Relaxed structures: P63mc GaN(10-10) on P-31m SrSb2O6(11-20)

3 cells of GaN(10-10) on 1 of SrSb2O6(11-20), with [0001] along [0001]; the film is strained by +3.2% and −4.1% in the plane and +0.7% along its normal. The learned potential PET-MAD placed the film on the substrate, for up to three pairs of terminations. DFT then relaxed up to 6 Å on each side of the interface, with the rest of the substrate held and the rest of the film rigid, and the same atoms of each slab alone.

The interface (42 Ga, 42 N, 42 O, 14 Sb and 7 Sr atoms), relaxed in r2SCAN+rVV10:
147
Lattice="5.3474 0 0 0 9.1558 0 0 0 50.4" pbc="T T F"
O 1.588 1.703 6.863
O 1.588 7.448 6.86
O 1.15 4.577 7.444
Sb 2.303 3.039 7.926
Sb 2.304 6.115 7.925
Sr 0.118 9.154 7.876
O 3.579 4.576 8.191
O 3.697 1.841 8.852
O 3.698 7.312 8.852
O 1.461 2.849 9.687
O 1.457 6.308 9.682
O 1.571 -0.001 9.894
Sr 5.216 4.577 10.448
Sb 2.681 1.53 10.55
Sb 2.68 7.623 10.548
O 3.814 9.153 11.152
O 3.788 2.849 11.55
O 3.786 6.303 11.549
O 1.566 1.726 12.203
O 1.566 7.43 12.203
O 1.566 4.578 12.549
Sr 0 0 13.199
Sb 2.674 3.052 13.199
Sb 2.674 6.104 13.199
O 3.781 4.578 13.85
O 3.781 1.726 14.196
O 3.781 7.43 14.196
O 1.566 2.852 14.846
O 1.566 6.303 14.846
O 1.566 0 15.192
Sb 2.674 1.526 15.843
Sr 0 4.578 15.843
Sb 2.674 7.63 15.843
O 3.781 0 16.493
O 3.781 2.852 16.839
O 3.781 6.303 16.839
O 1.566 1.726 17.489
O 1.566 7.43 17.489
O 1.566 4.578 17.835
Sr 0 0 18.486
Sb 2.674 3.052 18.486
Sb 2.674 6.104 18.486
O 3.781 4.578 19.136
O 3.744 7.473 19.436
O 3.747 1.703 19.462
O 1.559 2.85 20.137
O 1.547 6.326 20.132
O 1.484 0.015 20.666
Sb 2.692 1.571 21.146
Sb 2.7 7.604 21.115
Sr 0.088 4.549 21.271
O 3.799 0.003 21.642
O 3.823 6.256 22.019
O 3.84 2.832 22.113
O 1.644 1.85 22.851
O 1.77 7.433 22.865
Sr 0.17 0.003 23.226
O 1.871 4.611 23.238
Sb 2.907 6.159 23.848
Sb 2.875 2.97 23.926
O 4.203 4.392 24.374
O 4.429 7.205 24.393
O 4.155 1.568 24.52
N 1.895 6.597 25.742
N 1.833 3.535 25.805
N 1.614 0.599 25.947
Ga 5.211 3.749 25.943
Ga 5.254 6.812 25.997
Ga 5.081 0.814 26.139
Ga 2.466 8.255 26.735
Ga 2.564 5.118 26.832
Ga 2.421 2.049 26.906
N 4.547 5.277 26.919
N 4.437 8.327 26.914
N 4.402 2.334 27.036
N 1.833 5.185 28.642
N 1.8 8.224 28.642
N 1.78 2.157 28.741
Ga 5.2 5.234 28.735
Ga 5.17 8.29 28.72
Ga 5.163 2.205 28.791
Ga 2.486 0.602 29.642
Ga 2.51 6.731 29.633
N 4.464 0.647 29.685
Ga 2.511 3.68 29.663
N 4.476 3.736 29.707
N 4.487 6.756 29.673
N 1.81 0.637 31.474
Ga 5.182 0.637 31.486
N 1.81 3.688 31.474
Ga 5.182 3.689 31.486
N 1.81 6.74 31.474
Ga 5.182 6.741 31.486
Ga 2.509 2.162 32.432
N 4.485 2.164 32.444
Ga 2.509 5.214 32.432
N 4.485 5.216 32.444
Ga 2.509 8.266 32.432
N 4.485 8.268 32.444
N 1.81 2.163 34.249
N 1.81 5.214 34.249
N 1.81 8.266 34.249
Ga 5.182 2.163 34.261
Ga 5.182 5.215 34.261
Ga 5.182 8.267 34.261
Ga 2.509 0.636 35.207
N 4.485 0.638 35.218
Ga 2.509 3.688 35.207
N 4.485 3.69 35.218
Ga 2.509 6.74 35.207
N 4.485 6.742 35.218
N 1.81 0.637 37.024
Ga 5.182 0.637 37.035
N 1.81 3.688 37.024
Ga 5.182 3.689 37.035
N 1.81 6.74 37.024
Ga 5.182 6.741 37.035
Ga 2.509 2.162 37.981
N 4.485 2.164 37.993
Ga 2.509 5.214 37.981
N 4.485 5.216 37.993
Ga 2.509 8.266 37.981
N 4.485 8.268 37.993
N 1.803 2.162 39.799
Ga 5.169 2.162 39.82
N 1.803 5.214 39.799
Ga 5.169 5.214 39.82
N 1.803 8.266 39.799
Ga 5.169 8.266 39.82
Ga 2.532 0.636 40.702
Ga 2.532 3.688 40.702
Ga 2.532 6.74 40.702
N 4.489 0.636 40.767
N 4.489 3.688 40.767
N 4.489 6.74 40.767
N 1.789 0.636 42.59
N 1.789 3.688 42.59
N 1.789 6.74 42.59
Ga 5.167 0.635 42.673
Ga 5.167 3.687 42.673
Ga 5.167 6.739 42.673
Ga 2.696 2.163 43.23
Ga 2.696 5.215 43.23
Ga 2.696 8.267 43.23
N 4.481 2.16 43.515
N 4.481 5.212 43.515
N 4.481 8.264 43.515

The strained slab of P63mc GaN(10-10) alone (42 Ga and 42 N atoms), relaxed in r2SCAN+rVV10:
84
Lattice="5.3474 0 0 0 9.1558 0 0 0 30.72" pbc="T T F"
N 1.787 0.631 6.582
N 1.787 3.683 6.582
N 1.787 6.735 6.582
Ga 0 0.631 6.854
Ga 0 3.683 6.854
Ga 0 6.735 6.855
Ga 2.473 2.157 7.414
Ga 2.473 5.209 7.414
Ga 2.473 8.261 7.414
N 4.443 2.157 7.502
N 4.443 5.209 7.502
N 4.443 8.261 7.502
N 1.797 2.157 9.329
N 1.797 5.209 9.329
N 1.797 8.261 9.329
Ga 5.186 2.157 9.385
Ga 5.186 5.209 9.385
Ga 5.186 8.261 9.386
Ga 2.476 0.631 10.27
N 4.46 0.631 10.295
Ga 2.476 3.683 10.27
N 4.459 3.683 10.295
Ga 2.477 6.735 10.27
N 4.46 6.735 10.295
N 1.794 0.631 12.101
Ga 5.166 0.631 12.112
N 1.794 3.683 12.101
Ga 5.166 3.683 12.112
N 1.794 6.735 12.101
Ga 5.166 6.735 12.112
Ga 2.493 2.156 13.058
N 4.469 2.159 13.07
Ga 2.493 5.208 13.058
N 4.469 5.21 13.07
Ga 2.493 8.26 13.058
N 4.469 8.262 13.07
N 1.794 2.157 14.875
Ga 5.166 2.157 14.887
N 1.794 5.209 14.875
Ga 5.166 5.209 14.887
N 1.794 8.261 14.875
Ga 5.166 8.261 14.887
Ga 2.493 0.63 15.833
N 4.469 0.633 15.845
Ga 2.493 3.682 15.833
N 4.469 3.685 15.845
Ga 2.493 6.734 15.833
N 4.469 6.737 15.845
N 1.794 0.631 17.65
N 1.794 3.683 17.65
N 1.794 6.735 17.65
Ga 5.166 0.631 17.662
Ga 5.166 3.683 17.662
Ga 5.166 6.735 17.662
Ga 2.493 2.156 18.608
N 4.469 2.159 18.619
Ga 2.493 5.208 18.608
N 4.469 5.21 18.619
Ga 2.493 8.26 18.608
N 4.469 8.262 18.619
N 1.786 2.156 20.425
Ga 5.153 2.156 20.446
N 1.786 5.208 20.425
Ga 5.153 5.208 20.446
N 1.786 8.26 20.425
Ga 5.153 8.26 20.446
Ga 2.516 0.631 21.328
Ga 2.516 3.683 21.328
Ga 2.516 6.735 21.328
N 4.473 0.63 21.393
N 4.473 3.682 21.393
N 4.473 6.734 21.393
N 1.773 0.631 23.216
N 1.773 3.683 23.216
N 1.773 6.735 23.216
Ga 5.151 0.629 23.299
Ga 5.151 3.681 23.299
Ga 5.151 6.733 23.299
Ga 2.68 2.157 23.857
Ga 2.68 5.209 23.857
Ga 2.68 8.261 23.857
N 4.465 2.155 24.141
N 4.465 5.207 24.141
N 4.465 8.259 24.141
